Relaxed structures: F-43m CdTe(110) on Fd-3m Si(111)

4 cells of CdTe(110) on 10 of Si(111), with [001] along [1-21]; the film is strained by +4.0% and +1.9% in the plane and −2.3% along its normal. The learned potential PET-MAD placed the film on the substrate, for up to three pairs of terminations. DFT then relaxed up to 6 Å on each side of the interface, with the rest of the substrate held and the rest of the film rigid, and the same atoms of each slab alone.

The interface (40 Cd, 10 H, 160 Si and 40 Te atoms), relaxed in r2SCAN+rVV10:
250
Lattice="0 6.6516 0 -19.2015 0 0 0 0 60.48" pbc="T T F"
H -19.19 0.006 6.76
H -15.35 0.006 6.76
H -11.509 0.006 6.76
H -7.669 0.006 6.76
H -3.829 0.006 6.76
H -17.27 3.332 6.76
H -13.429 3.332 6.76
H -9.589 3.332 6.76
H -5.749 3.332 6.76
H -1.909 3.332 6.76
Si -19.193 0.004 8.253
Si -15.352 0.004 8.253
Si -11.512 0.004 8.253
Si -7.672 0.004 8.253
Si -3.832 0.004 8.253
Si -17.273 3.33 8.253
Si -13.432 3.33 8.253
Si -9.592 3.33 8.253
Si -5.752 3.33 8.253
Si -1.911 3.33 8.253
Si -17.274 1.111 9.01
Si -13.433 1.111 9.01
Si -9.593 1.111 9.01
Si -5.753 1.111 9.01
Si -1.913 1.111 9.01
Si -19.194 4.437 9.01
Si -15.354 4.437 9.01
Si -11.513 4.437 9.01
Si -7.673 4.437 9.01
Si -3.833 4.437 9.01
Si -17.272 1.112 11.359
Si -13.432 1.112 11.359
Si -9.591 1.112 11.359
Si -5.751 1.112 11.359
Si -1.911 1.112 11.359
Si -19.192 4.438 11.359
Si -15.352 4.438 11.359
Si -11.512 4.438 11.359
Si -7.671 4.438 11.359
Si -3.831 4.438 11.359
Si -19.192 2.22 12.138
Si -15.352 2.22 12.138
Si -11.511 2.22 12.138
Si -7.671 2.22 12.138
Si -3.831 2.22 12.138
Si -17.272 5.546 12.138
Si -13.431 5.546 12.138
Si -9.591 5.546 12.138
Si -5.751 5.546 12.138
Si -1.911 5.546 12.138
Si -15.361 2.217 14.485
Si -11.521 2.217 14.485
Si -7.681 2.217 14.485
Si -3.84 2.217 14.485
Si 0 2.217 14.485
Si -17.281 5.543 14.485
Si -13.441 5.543 14.485
Si -9.601 5.543 14.485
Si -5.76 5.543 14.485
Si -1.92 5.543 14.485
Si -15.361 0 15.269
Si -11.521 0 15.269
Si -7.681 0 15.269
Si -3.84 0 15.269
Si 0 0 15.269
Si -17.281 3.326 15.269
Si -13.441 3.326 15.269
Si -9.601 3.326 15.269
Si -5.76 3.326 15.269
Si -1.92 3.326 15.269
Si -15.361 0 17.62
Si -11.521 0 17.62
Si -7.681 0 17.62
Si -3.84 0 17.62
Si 0 0 17.62
Si -17.281 3.326 17.62
Si -13.441 3.326 17.62
Si -9.601 3.326 17.62
Si -5.76 3.326 17.62
Si -1.92 3.326 17.62
Si -17.281 1.109 18.404
Si -13.441 1.109 18.404
Si -9.601 1.109 18.404
Si -5.76 1.109 18.404
Si -1.92 1.109 18.404
Si -15.361 4.434 18.404
Si -11.521 4.434 18.404
Si -7.681 4.434 18.404
Si -3.84 4.434 18.404
Si 0 4.434 18.404
Si -17.281 1.109 20.756
Si -13.441 1.109 20.756
Si -9.601 1.109 20.756
Si -5.76 1.109 20.756
Si -1.92 1.109 20.756
Si -15.361 4.434 20.756
Si -11.521 4.434 20.756
Si -7.681 4.434 20.756
Si -3.84 4.434 20.756
Si 0 4.434 20.756
Si -15.361 2.217 21.54
Si -11.521 2.217 21.54
Si -7.681 2.217 21.54
Si -3.84 2.217 21.54
Si 0 2.217 21.54
Si -17.281 5.543 21.54
Si -13.441 5.543 21.54
Si -9.601 5.543 21.54
Si -5.76 5.543 21.54
Si -1.92 5.543 21.54
Si -15.361 2.217 23.892
Si -11.521 2.217 23.892
Si -7.681 2.217 23.892
Si -3.84 2.217 23.892
Si 0 2.217 23.892
Si -17.281 5.543 23.892
Si -13.441 5.543 23.892
Si -9.601 5.543 23.892
Si -5.76 5.543 23.892
Si -1.92 5.543 23.892
Si -15.361 0 24.675
Si -11.521 0 24.675
Si -7.681 0 24.675
Si -3.84 0 24.675
Si 0 0 24.675
Si -17.281 3.326 24.675
Si -13.441 3.326 24.675
Si -9.601 3.326 24.675
Si -5.76 3.326 24.675
Si -1.92 3.326 24.675
Si -19.194 0.015 27.036
Si -15.342 0.009 27.017
Si -11.526 0 27.04
Si -17.292 3.307 27.012
Si -13.449 3.305 27.022
Si -9.622 3.314 27.027
Si -5.769 3.317 27.029
Si -1.938 3.306 27.018
Si -7.686 0.01 27.053
Si -3.834 0.013 27.054
Si -15.391 4.437 27.735
Si -0.009 4.431 27.731
Si -17.252 1.089 27.823
Si -11.544 4.425 27.802
Si -7.698 4.425 27.785
Si -3.843 4.429 27.787
Si -13.441 1.105 27.853
Si -9.617 1.111 27.871
Si -5.759 1.115 27.878
Si -1.901 1.113 27.879
Si -15.282 4.389 30.09
Si -0.047 4.449 30.075
Si -11.576 4.472 30.14
Si -7.702 4.468 30.117
Si -3.825 4.474 30.118
Si -13.53 1.119 30.213
Si -17.137 1.199 30.218
Si -9.649 1.091 30.264
Si -5.75 1.095 30.274
Si -1.855 1.096 30.273
Si -17.24 5.544 30.466
Si -11.608 2.239 30.927
Si -7.711 2.25 30.924
Si -19.088 2.254 30.931
Si -3.792 2.257 30.933
Si -9.636 5.508 30.97
Si -5.763 5.503 30.963
Si -1.913 5.526 31.011
Si -13.475 5.566 31.012
Si -15.301 2.312 31.2
Cd -14.221 4.188 33.102
Te -18.366 2.899 33.303
Cd -9.892 4.689 33.341
Cd -5.714 4.667 33.334
Cd -1.512 4.615 33.351
Te -11.895 2.51 33.497
Te -3.62 2.644 33.475
Te -7.799 2.654 33.467
Cd -17.723 0.944 35.347
Te -15.35 5.78 35.325
Cd -13.031 0.745 35.539
Cd -8.142 0.811 35.602
Cd -3.307 0.79 35.614
Te -10.514 5.985 35.709
Te -5.725 6.011 35.734
Te -0.91 6.013 35.678
Te -17.698 2.561 37.786
Te -12.898 2.561 37.786
Te -8.098 2.561 37.786
Te -3.297 2.561 37.786
Cd -15.298 4.151 37.786
Cd -10.498 4.151 37.786
Cd -5.698 4.151 37.786
Cd -0.897 4.151 37.786
Cd -17.698 0.825 40.041
Cd -12.898 0.825 40.041
Cd -8.098 0.825 40.041
Cd -3.297 0.825 40.041
Te -15.298 5.886 40.041
Te -10.498 5.886 40.041
Te -5.697 5.886 40.041
Te -0.897 5.886 40.041
Te -17.698 2.561 42.296
Te -12.898 2.561 42.296
Te -8.098 2.561 42.296
Te -3.297 2.561 42.296
Cd -15.298 4.151 42.296
Cd -10.498 4.151 42.296
Cd -5.698 4.151 42.296
Cd -0.897 4.151 42.296
Cd -17.698 0.825 44.551
Cd -12.898 0.825 44.551
Cd -8.098 0.825 44.551
Cd -3.297 0.825 44.551
Te -15.298 5.886 44.551
Te -10.498 5.886 44.551
Te -5.697 5.886 44.551
Te -0.897 5.886 44.551
Te -17.698 2.561 46.806
Te -12.898 2.561 46.806
Te -8.098 2.561 46.806
Te -3.297 2.561 46.806
Cd -15.298 4.151 46.806
Cd -10.498 4.151 46.806
Cd -5.698 4.151 46.806
Cd -0.897 4.151 46.806
Cd -17.698 0.825 49.061
Cd -12.898 0.825 49.061
Cd -8.098 0.825 49.061
Cd -3.297 0.825 49.061
Te -15.298 5.886 49.061
Te -10.498 5.886 49.061
Te -5.697 5.886 49.061
Te -0.897 5.886 49.061
Te -17.697 2.593 51.3
Te -12.897 2.593 51.3
Te -8.097 2.593 51.3
Te -3.296 2.593 51.3
Cd -15.295 4.179 51.378
Cd -10.494 4.179 51.378
Cd -5.694 4.179 51.378
Cd -0.894 4.179 51.378
Cd -17.699 0.335 52.956
Cd -12.899 0.335 52.956
Cd -8.098 0.335 52.956
Cd -3.298 0.335 52.956
Te -15.297 5.749 53.714
Te -10.497 5.749 53.714
Te -5.697 5.749 53.714
Te -0.896 5.749 53.714

The strained slab of F-43m CdTe(110) alone (40 Cd and 40 Te atoms), relaxed in r2SCAN+rVV10:
80
Lattice="0 6.6516 0 -19.2015 0 0 0 0 33.6" pbc="T T F"
Te -17.703 2.397 6.513
Te -12.905 2.4 6.515
Te -8.103 2.399 6.514
Te -3.301 2.398 6.513
Cd -15.305 3.638 7.27
Cd -10.504 3.641 7.266
Cd -5.7 3.638 7.269
Cd -0.902 3.637 7.266
Cd -17.705 0.826 8.846
Cd -12.903 0.826 8.847
Cd -8.102 0.827 8.848
Cd -3.302 0.828 8.847
Te -15.306 5.892 8.925
Te -10.503 5.891 8.927
Te -5.703 5.892 8.928
Te -0.905 5.89 8.925
Te -17.707 2.533 11.16
Te -12.906 2.533 11.16
Te -8.106 2.533 11.16
Te -3.306 2.533 11.16
Cd -15.307 4.123 11.16
Cd -10.506 4.123 11.16
Cd -5.706 4.123 11.16
Cd -0.906 4.123 11.16
Cd -17.707 0.798 13.415
Cd -12.906 0.798 13.415
Cd -8.106 0.798 13.415
Cd -3.306 0.798 13.415
Te -15.307 5.859 13.415
Te -10.506 5.859 13.415
Te -5.706 5.859 13.415
Te -0.906 5.859 13.415
Te -17.707 2.533 15.67
Te -12.906 2.533 15.67
Te -8.106 2.533 15.67
Te -3.306 2.533 15.67
Cd -15.307 4.123 15.67
Cd -10.506 4.123 15.67
Cd -5.706 4.123 15.67
Cd -0.906 4.123 15.67
Cd -17.707 0.798 17.925
Cd -12.906 0.798 17.925
Cd -8.106 0.798 17.925
Cd -3.306 0.798 17.925
Te -15.307 5.859 17.925
Te -10.506 5.859 17.925
Te -5.706 5.859 17.925
Te -0.906 5.859 17.925
Te -17.707 2.533 20.18
Te -12.906 2.533 20.18
Te -8.106 2.533 20.18
Te -3.306 2.533 20.18
Cd -15.307 4.123 20.18
Cd -10.506 4.123 20.18
Cd -5.706 4.123 20.18
Cd -0.906 4.123 20.18
Cd -17.707 0.798 22.435
Cd -12.906 0.798 22.435
Cd -8.106 0.798 22.435
Cd -3.306 0.798 22.435
Te -15.307 5.859 22.435
Te -10.506 5.859 22.435
Te -5.706 5.859 22.435
Te -0.906 5.859 22.435
Te -17.706 2.566 24.674
Te -12.905 2.566 24.674
Te -8.105 2.566 24.674
Te -3.305 2.566 24.674
Cd -15.303 4.152 24.752
Cd -10.503 4.152 24.752
Cd -5.702 4.152 24.752
Cd -0.902 4.152 24.752
Cd -17.707 0.308 26.33
Cd -12.907 0.308 26.33
Cd -8.107 0.308 26.33
Cd -3.306 0.308 26.33
Te -15.306 5.721 27.087
Te -10.505 5.721 27.087
Te -5.705 5.721 27.087
Te -0.905 5.721 27.087
